Relaxed structures: amorphous Si64Al27Ca9 oxynitride with 23% N

A learned potential made each cell by melting and quenching, and DFT then relaxed it at 0 K.

A cell of the glass, with its volume free (Al10Ca3N14O47Si25), relaxed in r2SCAN+rVV10:
99
Lattice="10.5904 0 0 0 10.5904 0 0 0 10.5904" pbc="T T T"
O 9.668 7.601 0.268
Si 8.028 7.824 0.282
O 6.111 1.962 0.617
Si 2.34 2.154 0.625
O 5.841 4.428 0.713
O 9.707 4.98 0.919
Si 0.383 8.369 0.856
O 7.408 6.513 0.963
Al 6.303 10.463 1.023
N 7.623 9.203 1.171
O 3.717 2.136 1.492
O 1.742 7.655 1.577
N 8.627 1.029 1.688
O 1.314 1.774 1.848
Si 6.56 5.425 1.755
N 10.4 9.519 1.906
Si 5.161 2.022 2.11
Si 8.778 9.957 2.122
O 5.622 0.501 2.533
Si 9.34 4.682 2.481
Al 0.912 0.224 2.587
O 5.306 5.946 2.568
N 7.64 4.565 2.742
O 9.896 3.171 2.761
Si 2.428 8.192 3.016
O 4.041 7.946 3.122
Si 9.048 1.836 3.181
N 2.36 9.888 3.219
N 5.277 3.048 3.512
O 10.158 5.6 3.498
O 8.299 9.771 3.812
N 10.308 0.799 3.924
Si 4.934 6.8 3.879
Si 6.919 3.571 3.998
Ca 1.168 2.836 4.065
N 7.793 2.17 4.205
O 1.67 7.387 4.153
O 3.19 1.5 4.378
O 6.351 7.188 4.63
Si 3.082 10.476 4.625
Si 4.065 2.881 4.801
Si 9.516 10.184 4.848
Ca 6.4 0.458 4.903
O 4.141 5.991 4.958
O 2.859 3.923 5.105
Al 10.136 5.499 5.249
O 6.761 4.572 5.298
O 4.432 9.895 5.377
O 10.322 3.793 5.574
Si 7.022 6.131 5.739
N 10.326 8.908 5.732
Al 1.364 7.837 5.78
N 8.696 6.458 5.866
O 2.123 9.917 5.924
O 4.885 2.43 6.086
Al 2.888 5.595 6.091
O 0.995 1.694 6.226
O 9.208 0.345 6.354
N 0.913 6.07 6.423
Al 0.617 0.046 6.633
O 2.941 7.535 6.611
Si 9.208 7.875 6.652
Si 0.222 2.955 6.877
Al 3.703 9.063 6.858
O 7.043 1.404 7.042
O 7.796 8.643 7.001
N 6.23 6.382 7.297
Si 8.514 1.213 7.624
Al 5.637 2.278 7.618
O 3.684 4.916 7.64
O 9.447 2.529 7.656
O 1.249 3.707 7.83
O 5.426 9.037 7.893
O 10.073 7.532 8.017
Si 6.669 7.917 7.967
Si 0.328 6.112 8.103
Si 5.202 5.349 8.314
O 0.575 10.563 8.326
N 3.174 9.601 8.576
O 4.962 1.072 8.653
N 5.829 3.75 8.712
Al 2.39 4.417 8.893
O 9.806 5.091 8.858
Si 4.706 10.153 9.026
O 1.625 6.05 9.122
O 8.451 0.701 9.174
Si 1.779 10.23 9.302
O 7.363 7.906 9.407
O 4.8 6.294 9.53
Si 9.606 4.12 10.14
O 2.24 0.862 10.239
O 8.065 3.317 10.241
Ca 3.162 7.505 10.151
O 1.249 8.97 10.204
O 10.372 2.705 10.286
Si 6.392 3.366 10.257
O 2.468 3.529 10.374
O 5.14 9.779 10.52
Al 9.001 1.634 10.559

A cell of the glass, with its volume free (Al10Ca4N14O46Si24), relaxed in r2SCAN+rVV10:
98
Lattice="10.9826 0 0 0 10.9826 0 0 0 10.9826" pbc="T T T"
O 8.26 8.533 0.055
O 7.414 0.385 0.164
O 7.545 6.078 0.155
Si 8.88 7.079 0.29
Al 8.6 10.129 0.35
O 1.244 5.232 0.509
Si 9.181 3.519 0.618
Si 5.923 10.952 0.614
O 1.159 10.855 0.734
O 5.176 1.431 0.833
O 9.67 1.911 0.841
O 7.538 3.541 0.882
N 5.227 4.519 1.092
Ca 2.885 1.642 1.185
Si 6.797 5.094 1.165
Si 2.035 9.54 1.214
O 4.984 7.739 1.252
Al 6.179 2.574 1.825
N 9.963 4.454 1.81
O 9.351 10.57 1.89
Si 0.785 4.644 1.977
O 9.225 7.088 1.988
O 6.013 10.093 1.956
O 1.06 8.481 2.068
Si 8.969 1.155 2.248
N 3.275 10.116 2.255
N 1.696 3.279 2.456
Al 4.791 8.937 2.505
O 7.434 5.341 2.667
N 7.47 1.605 2.754
Si 9.065 5.631 2.783
Ca 3.814 5.241 2.977
N 1.199 5.799 3.134
O 5.252 3.204 3.186
O 10.046 1.678 3.322
Si 1.593 7.441 3.26
Ca 9.877 8.92 3.517
O 1.111 10.979 3.476
N 3.266 7.558 3.562
Si 2.731 10.814 3.7
N 3.25 1.441 3.773
Si 2.123 2.803 4.033
Si 0.12 0.976 4.282
O 9.585 5.778 4.286
Si 4.504 2.446 4.39
O 5.251 9.005 4.411
Al 7.208 1.073 4.457
O 0.582 7.747 4.551
Al 0.293 5.936 4.842
N 3.358 3.659 4.937
Si 3.739 8.441 4.887
O 0.927 2.174 4.991
O 2.934 9.87 5.033
O 5.644 1.56 5.133
N 7.705 10.264 5.082
O 10.306 10.842 5.126
Al 6.182 9.661 5.848
O 8.278 1.594 5.855
Si 8.916 0.08 5.963
N 1.06 5.049 6.205
O 4.027 7.61 6.231
Al 3.094 4.182 6.723
O 4.924 3.542 7.125
O 5.362 10.651 7.149
O 6.336 8.43 7.167
Ca 6.248 1.683 7.301
O 6.018 5.973 7.267
Si 0.611 4.053 7.416
Si 5.144 7.327 7.389
O 9.522 10.72 7.43
O 10.077 3.44 7.542
N 1.991 3.033 7.766
O 3.438 5.609 7.816
O 7.461 3.873 7.877
Si 5.939 4.514 7.916
Si 8.823 3.257 8.523
Al 5.801 9.655 8.558
O 8.362 1.697 8.705
Si 8.749 0.112 8.78
O 7.433 10.237 8.833
N 4.443 7.871 8.871
Si 3.161 6.645 9.013
O 0.785 4.56 9.189
O 1.612 6.95 9.311
Si 1.864 3.217 9.426
O 5.586 4.433 9.482
O 9.279 3.74 10.007
O 9.774 10.856 10.07
Si 0.579 5.988 10.166
O 1.053 2.108 10.293
O 3.238 3.431 10.343
N 10.094 6.609 10.318
O 5.251 10.009 10.335
O 3.676 5.999 10.441
Si 4.435 4.582 10.606
Al 4.393 8.369 10.739
Al 0.011 0.881 10.925
O 2.728 8.849 10.94

A cell of the glass, with its volume free (Al10Ca4N14O46Si24), relaxed in r2SCAN+rVV10:
98
Lattice="10.8552 0 0 0 10.8552 0 0 0 10.8552" pbc="T T T"
Si 2.471 1.227 0.282
Si 4.322 7.941 0.336
O 0.821 3.438 0.592
O 9.056 3.629 0.63
N 5.39 9.346 0.588
Si 10.597 10.555 0.676
O 3.164 10.687 0.658
O 10.849 8.907 0.973
Si 6.942 8.899 1.134
O 6.546 3.815 1.152
Si 4.161 9.878 1.586
N 2.842 2.202 1.726
O 9.794 6.624 1.697
N 3.507 8.275 1.843
O 7.678 10.21 1.776
Si 1.512 3.282 2.04
N 10.075 0.335 2.169
Si 10.405 7.966 2.308
Ca 7.727 5.868 2.393
O 6.805 7.854 2.369
O 1.764 4.807 2.574
O 4.499 0.115 2.789
Ca 5.444 2.917 2.772
Si 3.148 1.096 3.026
Si 8.764 10.413 3.025
O 1.883 0.07 3.076
Si 0.391 0.773 3.31
N 0.666 2.476 3.259
Al 2.727 7.971 3.441
N 9.446 8.858 3.385
N 0.834 7.474 3.467
Si 1.302 5.782 3.804
O 5.492 4.888 4.041
O 2.851 6.324 4.249
N 7.991 0.273 4.325
O 3.6 1.988 4.275
Ca 6.175 9.571 4.322
O 6.941 2.732 4.486
O 3.582 8.947 4.589
O 10.83 0.177 4.737
O 8.306 5.224 4.664
Si 0.178 3.11 4.772
N 0.212 4.884 4.792
Al 10.431 8.334 4.796
O 9.495 2.658 4.857
Si 8.127 1.748 5.128
Al 6.828 4.367 5.066
Al 4.21 5.531 5.076
Si 9.615 5.474 5.618
Al 2.845 1.91 5.868
O 1.15 2.413 5.855
O 3.342 4.308 5.936
O 2.5 0.076 5.974
N 9.699 7.108 5.953
Si 3.649 9.688 6.039
O 5.204 6.408 6.233
O 0.375 8.986 6.281
N 5.205 10.265 6.28
Al 0.726 10.78 6.288
O 8.013 1.981 6.747
O 6.816 4.477 6.858
O 9.625 4.58 7.091
O 3.091 8.635 7.2
Si 10.501 7.826 7.275
N 3.6 2.29 7.443
Si 3.306 3.956 7.545
Si 5.746 5.602 7.522
Al 8.133 3.422 7.696
O 0.107 0.349 7.772
Si 5.945 10.341 7.81
O 0.583 6.744 7.993
O 7.526 10.161 7.987
Al 0.334 5.02 8.137
O 1.87 4.299 8.16
O 4.529 4.822 8.26
O 6.636 6.509 8.523
O 9.65 8.443 8.498
O 5.261 9.063 8.645
O 5.5 0.821 8.688
Si 3.929 1.236 8.69
Si 3.639 9.08 8.674
O 3.132 10.636 8.751
Al 8.454 9.487 9.25
Al 10.686 0.935 9.295
O 10.175 2.589 9.3
O 7.511 3.538 9.311
O 10.5 5.033 9.755
O 3.255 8.132 9.942
O 3.342 1.989 10.016
Si 6.797 6.878 10.091
O 9.52 10.611 10.222
Ca 10.011 7.081 10.36
Si 10.363 3.62 10.53
N 7.688 8.296 10.509
N 0.892 0.703 10.799
Si 7.595 4.031 10.831
O 7.746 5.711 10.756
O 5.332 6.72 10.833

A cell of the glass, with its volume free (Al10Ca3N14O47Si25), relaxed in r2SCAN+rVV10:
99
Lattice="10.8155 0 0 0 10.8155 0 0 0 10.8155" pbc="T T T"
N 4.19 4.448 0.111
O 6.391 2.617 0.297
O 9.521 10.282 0.287
O 5.883 0.051 0.64
O 0.916 6.145 0.571
Si 4.278 6.017 0.718
N 5.686 6.971 0.699
O 8.921 4.016 0.864
Si 2.13 7.068 1.152
Si 5.701 1.528 1.305
O 8.784 1.483 1.597
O 4.131 1.884 1.597
Al 7.231 6.347 1.585
O 1.568 8.493 1.61
Si 9.459 10.801 1.841
Ca 5.028 9.254 2.022
Si 9.146 3.021 2.078
N 3.317 6.271 2.12
O 10.742 2.993 2.31
O 8.256 7.43 2.405
N 0.185 0.173 2.489
O 3.066 10.534 2.58
O 6.41 1.409 2.737
O 8.372 9.978 2.714
O 6.592 5.244 2.785
Si 3.393 1.269 2.902
Al 1.495 9.701 2.892
Si 0.503 1.716 3.121
O 2.041 2.048 3.25
Si 8.099 8.558 3.523
N 8.424 3.358 3.633
Si 3.424 5.752 3.719
O 6.457 8.487 3.974
O 3.709 4.198 4.137
Si 7.109 4.52 4.102
O 1.847 5.982 4.111
O 4.256 1.572 4.246
Al 7.112 1.958 4.175
O 4.603 6.555 4.497
O 10.546 1.895 4.565
N 1.197 9.238 4.651
N 9.159 8.377 4.794
N 4.007 9.189 4.785
Si 4.502 3.025 4.921
N 6.137 3.374 4.911
Si 5.151 8.044 4.975
Al 9.387 4.031 5.189
O 8.069 5.325 5.187
N 7.955 0.857 5.357
Si 1.261 5.446 5.501
O 10.423 5.479 5.525
Si 10.523 9.127 5.528
Si 2.614 9.515 5.609
Si 9.59 1.2 5.669
O 1.526 3.912 5.787
Al 9.225 6.911 5.972
O 10.233 10.653 6.226
O 2.345 0.205 6.306
O 3.868 2.693 6.513
O 9.441 2.749 6.535
O 5.636 7.7 6.514
O 2.049 6.367 6.59
Si 7.194 0.347 6.795
O 5.63 0.78 6.754
N 10.643 7.959 6.777
Al 2.231 3.256 7.187
O 7.324 9.604 7.178
O 8.081 7.01 7.282
Si 1.305 7.625 7.406
N 2.484 8.855 7.358
Si 6.912 8.062 7.468
Si 4.604 1.62 7.66
O 1.192 2.064 7.82
Si 2.289 10.519 7.898
O 7.859 1.147 8.062
Al 8.908 2.548 8.246
O 3.583 0.61 8.432
Ca 3.724 6.352 8.39
O 2.72 4.258 8.527
O 5.2 2.612 8.738
O 1.358 6.841 8.854
O 6.376 7.985 9.019
O 5.79 5.451 9.121
O 8.052 3.765 9.154
N 1.075 10.662 9.169
Si 0.775 1.577 9.302
O 9.995 1.882 9.446
O 10.192 5.217 9.554
Al 5.673 3.792 9.932
Si 0.206 6.549 9.968
Si 6.492 6.667 9.984
O 10.289 7.967 10.058
Al 10.757 9.594 10.101
Al 2.791 3.644 10.159
Si 8.77 4.763 10.236
Ca 7.716 0.755 10.306
O 1.665 2.372 10.412
N 7.904 6.098 10.676
O 3.217 7.082 10.68

A cell of the glass, with its volume free (Al11Ca3N13O46Si23), relaxed in r2SCAN+rVV10:
96
Lattice="10.4925 0 0 0 10.4925 0 0 0 10.4925" pbc="T T T"
Al 4.832 6.427 0.046
Ca 1.806 2.574 0.536
O 3.099 6.732 0.537
O 4.954 8.138 0.518
N 5.943 0.058 0.84
Al 3.131 8.611 0.815
Si 6.338 8.939 0.941
Al 5.082 1.706 0.994
Si 1.977 5.634 1.038
O 1.222 8.825 0.983
O 5.836 5.44 1.064
O 9.335 7.957 1.28
N 9.327 1.834 1.672
N 2.588 4.398 1.947
O 0.886 6.427 1.898
Si 0.284 7.897 1.952
O 5.377 3.072 2.224
Si 6.151 4.537 2.345
O 3.196 9.295 2.44
O 1.325 0.851 2.542
O 6.776 8.676 2.474
O 3.793 1.263 2.675
Si 8.52 2.766 2.873
Si 10.286 1.206 2.963
N 7.755 4.348 3.016
Si 2.685 0.129 3.195
O 0.145 8.123 3.541
O 7.368 1.803 3.612
Al 4.332 2.62 3.636
Si 2.468 4.752 3.575
O 5.4 5.023 3.728
O 9.681 10.424 3.772
N 9.959 2.643 3.887
Si 6.441 8.819 4.048
O 3.169 6.198 4.134
O 0.994 5.012 4.221
O 5.385 7.591 4.271
O 3.158 3.574 4.421
Si 9.65 8.992 4.523
Si 4.739 6.2 4.61
Si 7.781 4.722 4.775
N 8.019 8.531 4.811
O 5.601 10.001 4.758
N 2.509 0.047 4.937
Si 0.067 3.838 4.886
O 5.105 1.886 5.051
Si 6.778 1.94 5.124
O 9.287 4.73 5.334
O 7.195 6.078 5.42
O 6.984 3.541 5.569
Al 4.265 0.316 5.68
Ca 1.827 6.99 5.928
N 0.178 8.875 5.99
O 0.915 3.334 6.145
Si 7.64 7.476 6.143
Si 1.17 10.369 6.096
O 0.051 1.012 6.158
O 4.72 5.95 6.242
N 7.432 1.112 6.375
O 8.978 7.212 7.046
Al 9.126 1.073 7.13
N 6.47 8.257 7.06
N 3.35 8.22 7.248
O 2.404 5.134 7.327
Al 6.948 10.031 7.291
Al 4.927 7.437 7.423
N 3.992 0.51 7.502
Si 9.764 8.574 7.518
O 8.749 9.847 7.55
Si 1.335 3.913 7.576
Al 4.117 4.943 7.62
O 1.523 10.144 7.729
O 4.709 3.376 7.945
Si 3.108 9.649 8.047
Ca 6.885 2.809 8.134
O 10.441 4.605 8.118
Al 3.692 2.04 8.532
O 2.043 2.803 8.51
O 9.055 2.006 8.613
O 6.45 0.418 8.69
O 4.838 6.15 8.781
N 10.175 8.401 9.169
Si 10.177 4.822 9.699
O 2.757 9.485 9.721
Al 0.889 9.684 9.857
O 9.093 6.017 9.978
Si 6.945 0.738 10.176
O 0.478 0.875 10.195
O 1.224 5.127 10.194
Si 8.965 7.668 10.217
O 8.493 0.35 10.339
Si 9.51 1.688 10.292
O 3.806 1.92 10.304
O 7.386 8.204 10.322
O 6.578 2.329 10.421
O 9.891 3.403 10.414

A cell of the glass, with its volume free (Al10Ca4N14O46Si24), relaxed in r2SCAN+rVV10:
98
Lattice="10.7404 0 0 0 10.7404 0 0 0 10.7404" pbc="T T T"
O 5.103 4.368 0.033
Al 0.403 4.296 0.105
N 0.422 2.422 0.157
N 6.72 10.72 0.161
O 4.107 10.082 0.301
Si 1.833 1.561 0.4
O 7.894 5.203 0.444
Si 0.186 7.302 0.457
Si 8.138 9.93 0.539
O 9.386 0.28 0.598
O 0.964 5.884 0.574
Si 4.819 5.785 0.857
O 5.992 6.877 0.892
Si 5.31 0.147 1.07
N 5.22 1.867 1.078
Si 8.353 3.861 1.187
O 9.505 7.168 1.204
Al 7.741 6.86 1.302
O 0.89 8.572 1.297
O 9.915 4.149 1.703
N 7.801 8.924 1.908
N 2.153 1.091 2.044
O 4.378 5.362 2.348
Al 1.488 9.979 2.344
O 7.407 3.444 2.455
O 1.71 3.899 2.473
O 5.491 10.29 2.611
Ca 4.649 3.224 2.932
O 7.811 6.14 2.886
Si 0.153 4.126 3.094
Ca 9.825 8.443 3.087
Si 6.698 9.309 3.096
Si 1.762 2.321 3.169
O 0.053 10.46 3.247
Ca 4.004 7.181 3.477
O 2.433 8.905 3.533
N 0.215 2.58 3.827
N 10.398 5.538 3.938
Si 7.5 2.944 4.019
O 6.032 8.07 3.959
N 8.289 1.484 4.101
Si 8.673 5.74 4.132
Al 10.096 1.035 4.162
O 2.931 2.425 4.345
O 7.681 9.694 4.533
O 5.993 2.715 4.613
N 8.007 4.367 4.887
Si 1.996 8.524 5.093
O 8.555 7.023 5.152
Al 0.389 6.56 5.275
Al 7.193 8.116 5.335
N 0.312 8.374 5.264
Si 8.044 0.42 5.406
N 2.396 6.79 5.363
N 9.673 0.301 5.942
Si 2.837 2.545 6.042
O 2.793 9.583 6.041
Al 5.916 2.121 6.342
O 2.653 4.169 6.295
O 6.804 0.636 6.37
Si 7.58 4.608 6.495
O 4.259 2.16 6.635
Al 10.351 9.418 6.593
N 1.726 1.444 6.658
Si 2.313 5.691 6.678
O 0.584 5.622 6.832
O 6.456 8.348 6.845
O 10.395 3.101 6.894
O 6.453 5.751 6.942
O 6.972 3.277 7.147
Si 2.269 10.663 7.176
Al 10.636 1.39 7.264
O 8.83 5.073 7.436
O 9.22 8.49 7.483
Si 10.337 4.474 7.656
O 0.823 10.086 7.674
Si 6.439 7.138 7.868
O 2.847 6.116 8.133
O 3.392 10.67 8.381
O 9.807 1.235 8.824
O 5.106 7.156 8.763
O 7.717 6.942 8.884
Si 9.06 7.971 8.975
O 10.649 4.541 9.202
Ca 7.106 4.437 9.259
Si 3.566 7.041 9.261
O 5.672 2.443 9.356
O 2.777 8.434 9.451
O 10.487 7.479 9.596
Si 3.037 9.991 9.81
O 8.488 9.018 10.018
O 1.772 0.094 10.392
Si 9.743 1.606 10.383
O 2.999 2.567 10.445
Al 6.794 1.71 10.545
Si 4.595 2.8 10.543
N 8.344 2.67 10.698
O 3.585 6.388 10.727
